Relaxed structures from a DFT study of the aqueous half-reaction [Cu(H2PO4)(H2O)4]⁺ + e⁻ ⇌ [Cu(H2PO4)(H2O)2] + 2 H2O; ligand, in any protonation state: phosphate

They can include metastable forms and fragments. Learned potentials proposed many of the starting structures.

A dissolved species (1 Cu, 6 H, 6 O and 1 P atoms, singlet), relaxed in B3LYP-D4 in a continuum of water:
14
pbc="F F F"
Cu 0.472 -0.166 1.321
O 0.984 0.395 -0.443
P 0.116 0.548 -1.675
O 0.31 2.033 -2.25
O -1.35 0.304 -1.561
O 0.677 -0.43 -2.816
O -1.844 -0.334 1.044
O 0.535 -0.619 3.237
H -2.133 -1.255 1.127
H -0.177 -1.207 3.54
H 1.359 -1.018 3.561
H 1.646 -0.443 -2.894
H 1.231 2.345 -2.263
H -1.824 -0.153 0.072

A dissolved species (1 Cu, 4 H, 5 O and 1 P atoms, singlet), relaxed in B3LYP-D4 in a continuum of water:
11
pbc="F F F"
Cu -0.567 -0.675 1.233
O -0.681 -0.075 -0.526
P 0.426 0.09 -1.56
O -0.276 0.655 -2.887
O 1.255 -1.077 -1.94
O 1.419 1.252 -1.063
O -0.489 -1.339 3.031
H 0.195 -0.936 3.594
H -1.317 -1.28 3.539
H 0.973 2.033 -0.691
H -0.939 1.35 -2.731

A dissolved species (1 Cu, 6 H, 6 O and 1 P atoms, singlet), relaxed in B3LYP-D4 in a continuum of water:
14
pbc="F F F"
Cu 1.357 0.494 0.409
O -1.547 -0.881 -0.744
P -1.661 -0.16 0.562
O -0.449 0.608 1.043
O -2.04 -1.137 1.769
O -2.934 0.819 0.568
O 3.312 0.657 0.241
O 1.064 -0.857 -1.493
H 3.716 1.458 0.613
H 1.182 -0.324 -2.294
H -2.754 -1.766 1.567
H 3.639 0.599 -0.673
H 0.085 -0.927 -1.368
H -2.971 1.417 -0.199

A dissolved species (1 Cu, 8 H, 7 O and 1 P atoms, singlet), relaxed in B3LYP-D4 in a continuum of water:
17
pbc="F F F"
Cu -0.917 -0.685 0.817
O 0.74 0.286 1.391
P 1.768 0.687 0.363
O 1.098 1.947 -0.398
O 3.065 1.279 1.092
O 2.249 -0.334 -0.613
O -2.617 -1.717 1.218
O 0.082 -2.03 -0.828
O -1.635 1.051 -0.645
H -0.781 1.514 -0.746
H 0.916 -1.507 -0.896
H -2.853 -2.348 0.518
H -3.4 -1.154 1.325
H -1.843 0.716 -1.53
H 1.607 2.267 -1.163
H -0.358 -1.913 -1.684
H 2.879 1.94 1.781

A dissolved species (1 Cu, 6 H, 6 O and 1 P atoms, singlet), relaxed in B3LYP-D4 in a continuum of water:
14
pbc="F F F"
Cu 0.991 -1.277 -0.25
O 0.235 0.571 0.593
P -1.183 1.022 0.366
O -2.147 0.07 -0.271
O -1.843 1.466 1.765
O -1.19 2.351 -0.541
O 2.953 -1.241 0.069
O -0.739 -2.097 -0.825
H -0.778 -2.368 -1.755
H 3.505 -1.77 -0.531
H 3.347 -0.353 0.068
H -1.256 1.991 2.336
H -0.494 2.991 -0.312
H -1.401 -1.355 -0.712

A dissolved species (1 Cu, 8 H, 7 O and 1 P atoms, singlet), relaxed in B3LYP-D4 in a continuum of water:
17
pbc="F F F"
Cu 0.026 -1.016 -1.117
O 0.902 -0.434 1.15
P -0.079 0.426 2.116
O 0.57 0.687 3.429
O -0.27 1.825 1.308
O -1.4 -0.275 2.026
O 1.767 -1.21 -2.094
O -0.272 1.238 -1.461
O -1.681 -1.596 -0.237
H 1.916 -2.053 -2.553
H -1.691 -1.113 0.643
H -0.342 1.583 -0.546
H 0.412 2.488 1.511
H -1.135 1.423 -1.864
H 1.92 -0.523 -2.764
H 1.831 -0.146 1.163
H -2.474 -1.303 -0.711

A dissolved species with 12 outer waters (1 Cu, 30 H, 18 O and 1 P atoms, singlet), relaxed in B3LYP-D4 in a continuum of water:
50
pbc="F F F"
Cu 1.189 0.226 1.036
O 1.709 0.932 -0.678
P 0.749 1.613 -1.655
O 0.5 3.112 -1.21
O -0.588 0.929 -1.789
O 1.487 1.768 -3.042
O -0.452 -1.175 0.017
O 0.967 -0.135 2.917
H -1.257 -1.356 0.562
H 0.346 -0.89 3.12
H 1.808 -0.302 3.415
H 1.665 0.897 -3.537
H 1.342 3.673 -1.076
H -0.689 -0.465 -0.62
O -3.015 -4.025 -0.33
H -2.924 -4.914 0.047
H -2.19 -3.88 -0.851
O -2.624 -1.964 1.471
H -3.31 -1.264 1.325
H -2.855 -2.725 0.886
O -2.714 1.856 -0.261
H -2.019 1.486 -0.852
H -2.195 2.377 0.39
O -0.775 -2.09 3.468
H -1.478 -2.085 2.771
H -0.373 -2.97 3.413
O -0.876 3.307 1.294
H -0.306 3.284 0.498
H -0.44 2.712 1.924
O 1.792 -0.463 -4.338
H 0.907 -0.863 -4.117
H 2.45 -1.05 -3.935
O -4.323 0.114 1.044
H -3.744 0.744 0.536
H -5.068 -0.077 0.454
O 4.092 2.233 -0.272
H 3.276 1.688 -0.382
H 4.34 2.133 0.66
O 2.676 4.476 -0.868
H 3.295 3.754 -0.583
H 2.612 5.078 -0.111
O -0.702 -1.189 -3.607
H -0.743 -0.437 -2.973
H -0.713 -1.987 -3.033
O -0.714 -3.262 -1.684
H -0.493 -2.557 -1.018
H 0.047 -3.863 -1.694
O 3.312 -0.493 4.212
H 3.223 -0.641 5.167
H 3.796 -1.27 3.889

A dissolved species with 12 outer waters (1 Cu, 32 H, 19 O and 1 P atoms, singlet), relaxed in B3LYP-D4 in a continuum of water:
53
pbc="F F F"
Cu -0.578 -1.119 0.18
O 0.538 0.043 1.256
P 1.705 0.848 0.701
O 1.047 2.004 -0.17
O 2.451 1.556 1.907
O 2.721 0.072 -0.087
O -2.223 -1.928 -0.497
O 1.142 -1.924 -1.177
O -1.519 1.868 -1.397
H -0.612 1.81 -1.033
H 1.847 -1.298 -0.894
H -2.186 -2.929 -0.533
H -2.983 -1.652 0.083
H -1.656 1.054 -1.93
H 1.683 2.554 -0.74
H 0.925 -1.698 -2.117
H 1.855 2.04 2.574
O 0.786 -4.503 -0.414
H 1.006 -3.586 -0.716
H 1.275 -5.093 -1.008
O -2.087 -0.486 -2.827
H -2.273 -1.083 -2.063
H -2.886 -0.49 -3.376
O -2.911 -0.789 3.72
H -3.346 -0.91 2.843
H -2.433 -1.617 3.879
O 0.388 -1.242 -3.705
H 0.325 -2.002 -4.303
H -0.547 -0.992 -3.503
O -1.925 -4.557 -0.59
H -2.188 -4.932 -1.444
H -0.934 -4.619 -0.57
O -1.279 1.289 2.863
H -1.797 0.573 3.302
H -0.644 0.809 2.277
O -4.008 -0.823 1.154
H -3.776 0.133 0.971
H -4.966 -0.9 1.032
O 4.654 1.55 -1.259
H 5.181 1.079 -1.92
H 4.005 0.897 -0.891
O 0.905 2.71 3.659
H 0.03 2.271 3.508
H 0.759 3.65 3.469
O 2.694 3.395 -1.636
H 3.481 2.795 -1.659
H 2.384 3.451 -2.553
O -3.147 1.693 0.818
H -2.587 1.758 0.005
H -2.498 1.666 1.558
O 4.993 2.776 1.284
H 5.071 2.409 0.38
H 4.139 2.415 1.592
